Relaxed structures: I-4 Ni3P(100) on P-4m2 AlInP2(100) [zincblende (110)]

3 cells of Ni3P(100) on 5 of AlInP2(100), with [01-1] along [02-1]; the film is strained by +3.2% and −3.8% in the plane and +0.9% along its normal. The learned potential PET-MAD placed the film on the substrate, for up to three pairs of terminations. DFT then relaxed up to 6 Å on each side of the interface, with the rest of the substrate held and the rest of the film rigid, and the same atoms of each slab alone.

The interface (25 Al, 25 In, 108 Ni and 86 P atoms), relaxed in r2SCAN+rVV10:
244
Lattice="-7.9992 5.688 0 -3.9996 -11.3759 0 0 0 46.08" pbc="T T F"
P -6.004 -7.439 7.024
P -10.004 -1.751 7.024
P -6.004 -1.75 7.024
P -2.005 -1.751 7.024
P -6.004 3.937 7.024
In -8.005 -6.11 7.606
In -4.005 -6.11 7.606
In -8.005 -0.422 7.606
In -4.005 -0.422 7.606
In -8.005 5.266 7.606
Al -5.999 -8.556 9.113
Al -9.998 -2.868 9.113
Al -5.999 -2.868 9.113
Al -1.999 -2.868 9.113
Al -5.999 2.82 9.113
P -4 -9.848 9.162
P -8 -4.16 9.162
P -4 -4.16 9.162
P -8 1.528 9.162
P -4 1.528 9.162
P -5.998 -7.271 11.155
In -7.997 -5.705 11.202
In -3.997 -5.706 11.202
P -9.998 -1.583 11.155
P -5.998 -1.583 11.155
P -1.998 -1.583 11.155
In -7.997 -0.017 11.202
In -3.997 -0.018 11.202
P -5.998 4.105 11.155
In -7.997 5.67 11.202
P -4 -9.826 13.17
Al -5.999 -8.532 13.17
P -7.999 -4.138 13.17
P -4 -4.138 13.17
Al -9.999 -2.844 13.17
Al -5.999 -2.844 13.17
Al -2 -2.844 13.17
P -7.999 1.55 13.17
P -4 1.55 13.17
Al -5.999 2.844 13.17
P -5.999 -7.238 15.17
In -7.999 -5.688 15.17
In -4 -5.688 15.17
P -9.999 -1.55 15.17
P -5.999 -1.55 15.17
P -2 -1.55 15.17
In -7.999 0 15.17
In -4 0 15.17
In 0 0 15.17
P -5.999 4.138 15.17
P -4 -9.826 17.17
Al -5.999 -8.532 17.17
P -7.999 -4.138 17.17
P -4 -4.138 17.17
Al -9.999 -2.844 17.17
Al -5.999 -2.844 17.17
Al -2 -2.844 17.17
P -7.999 1.55 17.17
P -4 1.55 17.17
Al -5.999 2.844 17.17
P -5.999 -7.238 19.17
In -7.999 -5.688 19.17
In -4 -5.688 19.17
P -9.999 -1.55 19.17
P -5.999 -1.55 19.17
P -2 -1.55 19.17
In -7.999 0 19.17
In -4 0 19.17
In 0 0 19.17
P -5.999 4.138 19.17
P -8.012 -4.109 21.15
Al -10.025 -2.849 21.122
P -4.007 1.563 21.128
Al -6.017 2.813 21.145
P -4.044 -9.796 21.177
Al -6.036 -8.497 21.174
P -3.994 -4.137 21.202
Al -1.981 -2.865 21.182
Al -5.998 -2.839 21.183
P -8.002 1.49 21.21
In -4.014 -0.07 23.038
P -6.01 -7.136 23.134
P -10.068 -1.61 23.105
In -0.056 -0.054 23.084
P -5.998 4.186 23.066
In -8.028 -5.622 23.165
P -5.996 -1.593 23.216
P -2.04 -1.58 23.192
In -3.963 -5.629 23.264
In -8.038 -0.063 23.272
P -4.2 1.676 24.847
Al -10.117 -3.189 24.854
P -8.146 1.673 25.105
Al -6.189 2.954 25.072
Al -6.245 -8.232 25.21
P -7.913 -4.02 25.201
Al -5.875 -2.832 25.268
P -11.448 -5.077 25.496
Al -1.751 -2.279 25.496
P -4.226 -4.567 25.578
Ni -4.446 -9.092 26.407
Ni -4.161 0.103 26.439
Ni -4.541 -6.578 26.477
Ni -8.509 -2.196 26.493
Ni -4.193 2.628 26.792
Ni -3.576 -3.002 26.947
P -10.685 -2.118 26.921
P -6.206 -0.613 26.903
Ni -8.127 0.482 26.905
Ni -7.7 4.66 26.897
P -2.264 1.165 27.036
Ni -7.825 -4.616 27.258
Ni -10.421 -4.34 27.547
Ni -2.211 -0.938 27.504
P -6.206 -5.989 27.632
P -6.019 3.433 27.595
P -1.918 -4.269 27.741
Ni -6.354 -2.596 27.673
Ni -6.076 -8.15 27.991
Ni -5.886 1.234 28.127
Ni -9.815 -0.744 28.272
Ni -8.178 -6.865 28.395
Ni -4.035 -5.021 28.364
Ni -8.035 2.633 28.359
Ni -4.684 -10.48 28.569
Ni -4.573 -1.021 28.553
Ni -3.678 -8.089 28.848
Ni -8.604 -2.878 28.809
Ni -7.424 -0.614 28.931
Ni -3.511 1.319 28.876
Ni -10.584 -6.484 29.207
P -8.989 -4.933 29.181
P -4.826 -3.058 29.156
P -0.857 -1.155 29.174
Ni -6.508 -4.546 29.305
Ni -2.524 -2.742 29.255
Ni -5.454 -6.66 29.878
Ni -5.407 2.832 29.922
P -7.147 -8.188 29.978
P -3.155 -6.297 30.04
Ni -9.316 0.922 29.952
P -7.084 1.287 29.986
Ni -10.687 -4.068 30.278
Ni -2.612 -0.355 30.288
Ni -6.612 -2.282 30.35
Ni -5.355 -9.29 30.57
Ni -5.295 0.163 30.565
Ni -9.332 -1.656 30.674
Ni -8.307 -6.433 30.807
Ni -4.309 -4.54 30.793
Ni -8.283 3.046 30.803
Ni -8.194 -4.003 31.083
Ni -4.153 -2.093 31.067
Ni -0.157 -0.187 31.068
P -6.348 -5.317 31.466
P -2.337 -3.414 31.459
P -6.345 4.175 31.459
Ni -3.757 -7.704 31.559
Ni -7.69 -0.096 31.574
Ni -3.724 1.787 31.555
Ni -6.385 -7.41 32.102
Ni -2.385 -5.514 32.102
Ni -6.385 2.07 32.102
P -9.94 -3.199 32.153
P -5.94 -1.303 32.153
P -1.94 0.593 32.153
Ni -9.93 -5.384 32.551
Ni -5.931 -3.488 32.551
Ni -1.931 -1.592 32.551
Ni -4.051 -9.742 32.856
Ni -8.05 -2.158 32.856
Ni -4.051 -0.263 32.856
Ni -8.709 -7.611 33.024
Ni -4.71 -5.715 33.024
Ni -8.709 1.869 33.024
Ni -7.546 -5.298 33.308
Ni -3.546 -3.402 33.308
Ni -7.546 4.182 33.308
P -4.837 -7.774 33.629
P -8.837 -0.19 33.629
P -4.837 1.706 33.629
Ni -6.527 -9.325 33.762
Ni -10.527 -1.741 33.762
Ni -6.527 0.155 33.762
Ni -9.347 -3.815 34.331
Ni -5.347 -1.919 34.331
Ni -1.348 -0.023 34.331
P -11.093 -5.356 34.467
P -7.093 -3.46 34.467
P -3.094 -1.564 34.467
Ni -6.612 -6.953 34.742
Ni -2.612 -5.057 34.742
Ni -6.612 2.527 34.742
Ni -9.305 -6.473 35.05
Ni -5.306 -4.577 35.05
Ni -1.306 -2.681 35.05
Ni -4.272 -9.249 35.238
Ni -8.271 -1.665 35.238
Ni -4.272 0.231 35.238
Ni -4.189 -6.777 35.528
Ni -8.189 0.807 35.528
Ni -4.189 2.703 35.528
P -10.315 -2.499 35.879
P -6.316 -0.603 35.879
P -2.316 1.293 35.879
Ni -7.72 -4.908 35.963
Ni -3.721 -3.011 35.963
Ni -7.72 4.572 35.963
Ni -10.325 -4.611 36.483
Ni -6.325 -2.715 36.483
Ni -2.325 -0.82 36.483
P -5.927 -6.017 36.65
P -1.928 -4.121 36.65
P -5.927 3.463 36.65
Ni -6.02 -8.237 36.907
Ni -10.02 -0.653 36.907
Ni -6.02 1.243 36.907
Ni -4.627 -10.554 37.372
Ni -8.626 -2.97 37.372
Ni -4.627 -1.074 37.372
Ni -8.034 -6.841 37.539
Ni -4.034 -4.945 37.539
Ni -8.034 2.639 37.539
Ni -3.64 -8.14 37.627
Ni -7.64 -0.556 37.627
Ni -3.64 1.339 37.627
Ni -10.607 -6.471 38.169
P -8.835 -4.934 38.245
Ni -6.608 -4.575 38.169
P -4.835 -3.038 38.245
Ni -2.608 -2.679 38.169
P -0.835 -1.142 38.245
Ni -5.432 -6.752 38.708
Ni -9.432 0.832 38.708
Ni -5.432 2.728 38.708
Ni -10.622 -4.048 38.892
Ni -6.622 -2.152 38.892
Ni -2.623 -0.256 38.892
P -7.24 -8.34 38.984
P -3.241 -6.444 38.984
P -7.24 1.14 38.984
Ni -5.364 -9.255 39.103
Ni -9.363 -1.671 39.103
Ni -5.364 0.225 39.103

The strained slab of I-4 Ni3P(100) alone (108 Ni and 36 P atoms), relaxed in r2SCAN+rVV10:
144
Lattice="-7.9992 5.688 0 -3.9996 -11.3759 0 0 0 25.6" pbc="T T F"
Ni -4.379 -9.393 6.528
Ni -8.379 -1.808 6.528
Ni -4.379 0.088 6.528
Ni -4.282 -6.958 6.833
P -10.412 -2.553 6.808
P -6.412 -0.657 6.808
Ni -8.281 0.626 6.833
P -2.412 1.239 6.808
Ni -4.282 2.522 6.833
Ni -7.783 -4.596 7.19
Ni -3.784 -2.7 7.19
Ni -7.783 4.884 7.19
P -6.114 -5.994 7.448
P -2.114 -4.098 7.448
P -6.114 3.486 7.448
Ni -10.426 -4.523 7.676
Ni -6.427 -2.627 7.676
Ni -2.427 -0.731 7.676
Ni -6.074 -8.219 7.926
Ni -10.073 -0.635 7.926
Ni -6.074 1.261 7.926
Ni -8.142 -6.873 8.255
Ni -4.142 -4.977 8.255
Ni -8.142 2.607 8.255
Ni -4.784 -10.444 8.596
Ni -8.783 -2.86 8.596
Ni -4.784 -0.964 8.596
Ni -3.584 -8.189 8.809
Ni -7.584 -0.605 8.809
Ni -3.584 1.291 8.809
P -8.87 -4.942 9.107
P -4.87 -3.046 9.107
P -0.871 -1.15 9.107
Ni -10.505 -6.506 9.256
Ni -6.505 -4.61 9.256
Ni -2.506 -2.714 9.256
Ni -5.437 -6.718 9.784
Ni -9.436 0.866 9.784
Ni -5.437 2.762 9.784
P -7.173 -8.21 9.866
P -3.174 -6.315 9.866
P -7.173 1.269 9.866
Ni -10.665 -4.139 10.248
Ni -6.665 -2.243 10.248
Ni -2.665 -0.347 10.248
Ni -5.373 -9.262 10.547
Ni -9.373 -1.679 10.547
Ni -5.373 0.217 10.547
Ni -8.307 -6.456 10.709
Ni -4.307 -4.56 10.709
Ni -8.307 3.024 10.709
Ni -8.188 -3.993 11.001
Ni -4.188 -2.097 11.001
Ni -0.188 -0.201 11.001
P -6.345 -5.33 11.384
P -2.345 -3.434 11.384
P -6.345 4.15 11.384
Ni -3.748 -7.68 11.48
Ni -7.748 -0.096 11.48
Ni -3.748 1.8 11.48
Ni -6.404 -7.411 12.021
Ni -2.405 -5.514 12.021
Ni -6.404 2.07 12.021
P -9.959 -3.199 12.071
P -5.959 -1.303 12.071
P -1.96 0.593 12.071
Ni -9.95 -5.384 12.47
Ni -5.95 -3.488 12.47
Ni -1.95 -1.592 12.47
Ni -4.07 -9.743 12.775
Ni -8.07 -2.159 12.775
Ni -4.07 -0.263 12.775
Ni -8.729 -7.612 12.943
Ni -4.729 -5.716 12.943
Ni -8.729 1.868 12.943
Ni -7.565 -5.298 13.227
Ni -3.566 -3.403 13.227
Ni -7.565 4.181 13.227
P -4.857 -7.774 13.547
P -8.856 -0.19 13.547
P -4.857 1.706 13.547
Ni -6.547 -9.326 13.681
Ni -10.546 -1.742 13.681
Ni -6.547 0.154 13.681
Ni -9.366 -3.815 14.25
Ni -5.367 -1.919 14.25
Ni -1.367 -0.023 14.25
P -11.112 -5.356 14.385
P -7.113 -3.46 14.385
P -3.113 -1.564 14.385
Ni -6.631 -6.954 14.661
Ni -2.631 -5.058 14.661
Ni -6.631 2.526 14.661
Ni -9.325 -6.473 14.968
Ni -5.325 -4.577 14.968
Ni -1.326 -2.681 14.968
Ni -4.291 -9.249 15.157
Ni -8.291 -1.665 15.157
Ni -4.291 0.231 15.157
Ni -4.209 -6.778 15.447
Ni -8.209 0.806 15.447
Ni -4.209 2.702 15.447
P -10.335 -2.499 15.798
P -6.335 -0.603 15.798
P -2.336 1.293 15.798
Ni -7.74 -4.908 15.881
Ni -3.74 -3.012 15.881
Ni -7.74 4.572 15.881
Ni -10.344 -4.612 16.402
Ni -6.344 -2.716 16.402
Ni -2.345 -0.82 16.402
P -5.947 -6.018 16.569
P -1.947 -4.122 16.569
P -5.947 3.462 16.569
Ni -6.039 -8.238 16.825
Ni -10.039 -0.654 16.825
Ni -6.039 1.242 16.825
Ni -4.646 -10.555 17.29
Ni -8.646 -2.971 17.29
Ni -4.646 -1.075 17.29
Ni -3.66 -8.141 17.545
Ni -8.053 -6.842 17.457
Ni -4.054 -4.946 17.457
Ni -7.66 -0.557 17.545
Ni -3.66 1.339 17.545
Ni -8.053 2.638 17.457
Ni -10.627 -6.472 18.088
Ni -6.627 -4.576 18.088
Ni -2.627 -2.68 18.088
P -8.854 -4.935 18.164
P -4.854 -3.039 18.164
P -0.855 -1.143 18.164
Ni -5.451 -6.753 18.626
Ni -9.451 0.831 18.626
Ni -5.452 2.727 18.626
Ni -10.641 -4.049 18.811
Ni -6.642 -2.153 18.811
Ni -2.642 -0.257 18.811
P -7.26 -8.341 18.903
P -3.26 -6.445 18.903
P -7.26 1.139 18.903
Ni -5.383 -9.256 19.021
Ni -9.383 -1.672 19.021
Ni -5.383 0.224 19.021

The interface (25 Al, 25 In, 108 Ni and 86 P atoms), relaxed in r2SCAN+rVV10:
244
Lattice="-7.9992 5.688 0 -3.9996 -11.3759 0 0 0 46.08" pbc="T T F"
P -6.004 -7.439 7.028
P -10.004 -1.751 7.028
P -6.004 -1.75 7.028
P -2.005 -1.751 7.028
P -6.004 3.937 7.028
In -8.005 -6.11 7.61
In -4.005 -6.11 7.61
In -8.005 -0.422 7.61
In -4.005 -0.422 7.61
In -8.005 5.266 7.61
Al -5.999 -8.556 9.116
Al -9.998 -2.868 9.116
Al -5.999 -2.868 9.116
Al -1.999 -2.868 9.116
Al -5.999 2.82 9.116
P -4 -9.848 9.166
P -8 -4.16 9.166
P -4 -4.16 9.166
P -8 1.528 9.166
P -4 1.528 9.166
P -5.998 -7.271 11.159
In -7.997 -5.705 11.206
In -3.997 -5.706 11.206
P -9.998 -1.583 11.159
P -5.998 -1.583 11.159
P -1.998 -1.583 11.159
In -7.997 -0.017 11.206
In -3.997 -0.018 11.206
P -5.998 4.105 11.159
In -7.997 5.67 11.206
P -4 -9.826 13.174
Al -5.999 -8.532 13.174
P -7.999 -4.138 13.174
P -4 -4.138 13.174
Al -9.999 -2.844 13.174
Al -5.999 -2.844 13.174
Al -2 -2.844 13.174
P -7.999 1.55 13.174
P -4 1.55 13.174
Al -5.999 2.844 13.174
P -5.999 -7.238 15.174
In -7.999 -5.688 15.174
In -4 -5.688 15.174
P -9.999 -1.55 15.174
P -5.999 -1.55 15.174
P -2 -1.55 15.174
In -7.999 0 15.174
In -4 0 15.174
In 0 0 15.174
P -5.999 4.138 15.174
P -4 -9.826 17.174
Al -5.999 -8.532 17.174
P -7.999 -4.138 17.174
P -4 -4.138 17.174
Al -9.999 -2.844 17.174
Al -5.999 -2.844 17.174
Al -2 -2.844 17.174
P -7.999 1.55 17.174
P -4 1.55 17.174
Al -5.999 2.844 17.174
P -5.999 -7.238 19.173
In -7.999 -5.688 19.173
In -4 -5.688 19.173
P -9.999 -1.55 19.173
P -5.999 -1.55 19.173
P -2 -1.55 19.173
In -7.999 0 19.173
In -4 0 19.173
In 0 0 19.173
P -5.999 4.138 19.173
Al -6.06 -2.932 21.131
Al -2.017 -2.879 21.102
P -8.009 1.569 21.145
P -3.956 1.631 21.111
Al -5.984 2.854 21.127
P -4.001 -9.802 21.195
Al -5.974 -8.451 21.223
P -4.017 -4.166 21.195
Al -9.985 -2.89 21.154
P -8.028 -4.255 21.355
P -5.98 -1.442 22.937
P -1.836 -1.417 22.93
In -8.12 -0.198 22.927
In -3.891 -0.015 22.97
P -5.892 4.128 23.078
In -11.824 -5.646 23.202
P -10.171 -1.617 23.166
P -6.045 -7.229 23.301
In -4.072 -5.593 23.326
In -8.008 -5.539 23.789
Al -6.217 2.446 24.654
Al -1.853 -2.677 24.849
P -4.013 -3.527 24.947
P -8.236 1.187 25.062
Al -10.379 -2.779 25.242
Al -5.768 -1.924 25.231
P -4.519 0.886 25.213
Al -6.181 -8.258 25.461
P -11.655 -4.767 25.627
P -7.74 -3.234 25.762
Ni -7.966 2.874 26.533
Ni -7.885 -6.627 26.555
Ni -3.861 -4.859 26.645
P -5.638 -6.176 26.695
P -5.665 3.412 26.737
Ni -5.244 -9.767 26.945
P -1.682 -4.503 26.921
Ni -5.224 -0.217 26.909
Ni -3.822 2.064 26.941
Ni -3.877 -7.447 27.09
Ni -9.128 -2.152 27.051
Ni -7.796 0.159 27.077
Ni -10.895 -6.271 27.211
Ni -2.762 -2.631 27.155
Ni -6.903 -4.503 27.385
Ni -10.697 -3.923 27.568
Ni -6.657 -2.101 27.564
Ni -2.717 -0.186 27.608
P -0.933 -1.414 27.921
P -8.927 -5.229 28.017
P -4.873 -3.394 28.019
Ni -6.263 -7.685 28.176
Ni -6.196 1.867 28.187
Ni -2.263 -5.942 28.304
Ni -8.957 -7.315 28.73
P -4.404 0.626 28.746
Ni -8.943 2.164 28.74
P -4.459 -8.862 28.754
Ni -4.977 -5.482 28.76
P -8.362 -1.281 28.841
Ni -4.426 -11.038 29.117
Ni -4.404 -1.583 29.065
Ni -8.399 -3.463 29.196
Ni -6.515 -0.217 29.377
Ni -2.562 1.64 29.415
Ni -10.599 -2.28 29.46
Ni -7.257 3.847 29.516
Ni -7.252 -5.691 29.622
Ni -3.216 -3.816 29.561
Ni -2.058 -1.468 29.848
Ni -10.067 -5.251 29.898
Ni -6.041 -3.367 29.901
P -7.352 -7.753 30.215
P -3.358 -5.877 30.248
P -7.326 1.791 30.203
Ni -5.025 -7.43 30.372
Ni -8.953 0.227 30.38
Ni -5.001 2.071 30.366
Ni -3.875 -0.025 30.932
Ni -3.894 -9.515 30.972
Ni -7.837 -1.882 30.976
P -5.577 -1.536 31.032
P -1.604 0.347 31.04
P -9.594 -3.426 31.081
Ni -9.127 -6.932 31.324
Ni -5.13 -5.046 31.335
Ni -1.129 -3.117 31.324
Ni -7.799 -4.521 31.643
Ni -3.797 -2.638 31.603
Ni -7.802 4.949 31.614
Ni -6.778 -9.253 31.832
Ni -2.784 -7.35 31.848
Ni -6.752 0.247 31.814
Ni -6.651 -6.79 32.115
Ni -2.652 -4.894 32.115
Ni -6.651 2.69 32.115
P -4.823 -8.133 32.507
P -8.822 -0.548 32.507
P -4.823 1.347 32.507
Ni -10.201 -4.83 32.591
Ni -6.202 -2.934 32.591
Ni -2.202 -1.038 32.591
Ni -4.867 -10.23 33.144
Ni -8.867 -2.646 33.144
Ni -4.867 -0.75 33.144
P -8.421 -6.019 33.194
P -4.422 -4.123 33.194
P -8.421 3.462 33.194
Ni -8.412 -8.204 33.593
Ni -4.413 -6.308 33.593
Ni -8.412 1.276 33.593
Ni -6.532 -4.978 33.898
Ni -2.533 -3.082 33.898
Ni -6.532 4.502 33.898
Ni -3.181 -8.532 34.066
Ni -7.18 -0.948 34.066
Ni -3.181 0.948 34.066
Ni -6.04 -8.133 34.332
Ni -10.04 -0.549 34.332
Ni -6.04 1.347 34.332
P -11.326 -4.893 34.676
P -7.326 -2.997 34.676
P -3.327 -1.101 34.676
Ni -9.017 -4.55 34.805
Ni -5.018 -2.654 34.805
Ni -1.018 -0.758 34.805
Ni -7.862 -6.636 35.372
Ni -3.862 -4.74 35.372
Ni -7.862 2.844 35.372
P -5.592 -6.287 35.494
P -1.593 -4.391 35.494
P -5.592 3.193 35.494
Ni -5.093 -9.759 35.807
Ni -9.092 -2.175 35.807
Ni -5.093 -0.279 35.807
Ni -3.823 -7.411 36.083
Ni -7.822 0.173 36.083
Ni -3.823 2.069 36.083
Ni -10.755 -6.394 36.263
Ni -6.756 -4.498 36.263
Ni -2.756 -2.602 36.263
Ni -10.64 -3.931 36.596
Ni -6.641 -2.035 36.596
Ni -2.641 -0.139 36.596
P -8.788 -5.277 36.923
P -4.788 -3.381 36.923
P -0.789 -1.485 36.923
Ni -6.211 -7.729 36.977
Ni -2.211 -5.833 36.977
Ni -6.211 1.751 36.977
Ni -8.868 -7.406 37.537
Ni -4.869 -5.51 37.537
Ni -8.868 2.074 37.537
P -4.383 -8.923 37.764
P -8.383 -1.339 37.764
P -4.383 0.557 37.764
Ni -4.398 -11.063 38.011
Ni -8.398 -3.479 38.011
Ni -4.398 -1.583 38.011
Ni -7.223 -5.725 38.416
Ni -3.223 -3.829 38.416
Ni -10.526 -2.133 38.391
Ni -6.526 -0.237 38.391
Ni -2.526 1.659 38.391
Ni -7.223 3.755 38.416
Ni -10.045 -5.405 38.577
Ni -6.045 -3.509 38.577
Ni -2.046 -1.613 38.577
P -7.309 -7.793 39.091
Ni -5.038 -7.373 39.093
P -3.309 -5.897 39.091
Ni -9.038 0.211 39.093
P -7.309 1.686 39.091
Ni -5.038 2.107 39.093

The strained slab of I-4 Ni3P(100) alone (108 Ni and 36 P atoms), relaxed in r2SCAN+rVV10:
144
Lattice="-7.9992 5.688 0 -3.9996 -11.3759 0 0 0 25.6" pbc="T T F"
P -5.644 -6.28 6.538
P -1.644 -4.384 6.538
P -5.644 3.2 6.538
Ni -7.911 -6.699 6.6
Ni -3.911 -4.803 6.6
Ni -7.911 2.781 6.599
Ni -5.343 -9.665 7.077
Ni -9.342 -2.082 7.077
Ni -5.343 -0.187 7.077
Ni -3.868 -7.377 7.236
Ni -7.868 0.207 7.237
Ni -3.868 2.103 7.237
Ni -10.742 -6.441 7.315
Ni -6.742 -4.546 7.315
Ni -2.743 -2.65 7.315
Ni -10.694 -3.953 7.678
Ni -6.695 -2.058 7.678
Ni -2.694 -0.162 7.679
P -8.863 -5.197 7.826
P -4.863 -3.3 7.826
P -0.863 -1.405 7.826
Ni -6.244 -7.616 8.164
Ni -2.244 -5.721 8.164
Ni -6.244 1.863 8.163
P -4.418 -8.84 8.745
Ni -8.924 -7.339 8.714
Ni -4.924 -5.442 8.714
P -8.417 -1.256 8.745
P -4.418 0.64 8.744
Ni -8.924 2.141 8.714
Ni -4.415 -11.042 9.05
Ni -8.414 -3.459 9.051
Ni -4.413 -1.563 9.051
Ni -10.541 -2.118 9.423
Ni -6.541 -0.222 9.423
Ni -2.542 1.674 9.423
Ni -7.242 -5.661 9.538
Ni -3.242 -3.765 9.538
Ni -7.243 3.819 9.537
Ni -10.022 -5.263 9.796
Ni -6.022 -3.366 9.796
Ni -2.022 -1.471 9.797
P -7.357 -7.717 10.19
P -3.357 -5.821 10.19
P -7.356 1.763 10.19
Ni -5.006 -7.394 10.334
Ni -9.006 0.19 10.334
Ni -5.007 2.085 10.334
Ni -3.873 -9.503 10.906
Ni -7.873 -1.919 10.906
Ni -3.873 -0.023 10.906
P -9.602 -3.444 10.993
P -5.602 -1.548 10.993
P -1.603 0.348 10.993
Ni -9.144 -6.92 11.295
Ni -5.144 -5.023 11.295
Ni -1.145 -3.128 11.295
Ni -7.807 -4.52 11.577
Ni -3.807 -2.624 11.577
Ni -7.807 4.96 11.577
Ni -6.785 -9.244 11.812
Ni -2.785 -7.348 11.812
Ni -6.785 0.236 11.812
Ni -6.66 -6.784 12.074
Ni -2.66 -4.888 12.074
Ni -6.66 2.696 12.074
P -4.831 -8.127 12.466
P -8.831 -0.542 12.466
P -4.831 1.353 12.466
Ni -10.21 -4.824 12.55
Ni -6.21 -2.928 12.55
Ni -2.21 -1.032 12.55
Ni -4.875 -10.224 13.103
Ni -8.875 -2.64 13.103
Ni -4.875 -0.744 13.103
P -8.43 -6.013 13.153
P -4.43 -4.117 13.153
P -8.43 3.467 13.153
Ni -8.421 -8.198 13.552
Ni -4.421 -6.302 13.552
Ni -8.421 1.282 13.552
Ni -6.541 -4.972 13.857
Ni -2.541 -3.076 13.857
Ni -6.541 4.508 13.857
Ni -3.189 -8.526 14.025
Ni -7.189 -0.942 14.025
Ni -3.189 0.954 14.025
Ni -6.048 -8.127 14.292
Ni -10.048 -0.543 14.292
Ni -6.048 1.353 14.292
P -11.334 -4.887 14.635
P -7.335 -2.991 14.635
P -3.335 -1.095 14.635
Ni -9.026 -4.544 14.764
Ni -5.026 -2.648 14.764
Ni -1.027 -0.752 14.764
Ni -7.87 -6.63 15.331
Ni -3.871 -4.734 15.331
Ni -7.87 2.85 15.331
P -5.601 -6.281 15.454
P -1.601 -4.385 15.454
P -5.601 3.199 15.454
Ni -5.101 -9.753 15.766
Ni -9.101 -2.169 15.766
Ni -5.101 -0.273 15.766
Ni -3.831 -7.405 16.042
Ni -7.831 0.179 16.042
Ni -3.831 2.075 16.042
Ni -10.764 -6.388 16.222
Ni -6.764 -4.492 16.222
Ni -2.765 -2.596 16.222
Ni -10.649 -3.925 16.556
Ni -6.649 -2.029 16.556
Ni -2.649 -0.133 16.556
Ni -6.219 -7.723 16.936
Ni -2.22 -5.827 16.936
P -8.796 -5.271 16.882
P -4.797 -3.375 16.882
P -0.797 -1.479 16.882
Ni -6.219 1.757 16.936
Ni -8.877 -7.4 17.496
Ni -4.877 -5.504 17.496
Ni -8.877 2.08 17.496
P -4.392 -8.917 17.723
P -8.392 -1.333 17.723
P -4.392 0.563 17.723
Ni -4.407 -11.057 17.97
Ni -8.407 -3.473 17.97
Ni -4.407 -1.577 17.97
Ni -10.534 -2.127 18.35
Ni -6.534 -0.231 18.35
Ni -2.535 1.665 18.35
Ni -7.231 -5.719 18.375
Ni -3.232 -3.823 18.375
Ni -7.231 3.761 18.375
Ni -10.054 -5.399 18.536
Ni -6.054 -3.503 18.536
Ni -2.054 -1.607 18.536
P -7.317 -7.787 19.05
Ni -5.047 -7.367 19.052
P -3.318 -5.892 19.05
Ni -9.047 0.217 19.052
P -7.317 1.692 19.05
Ni -5.047 2.113 19.052
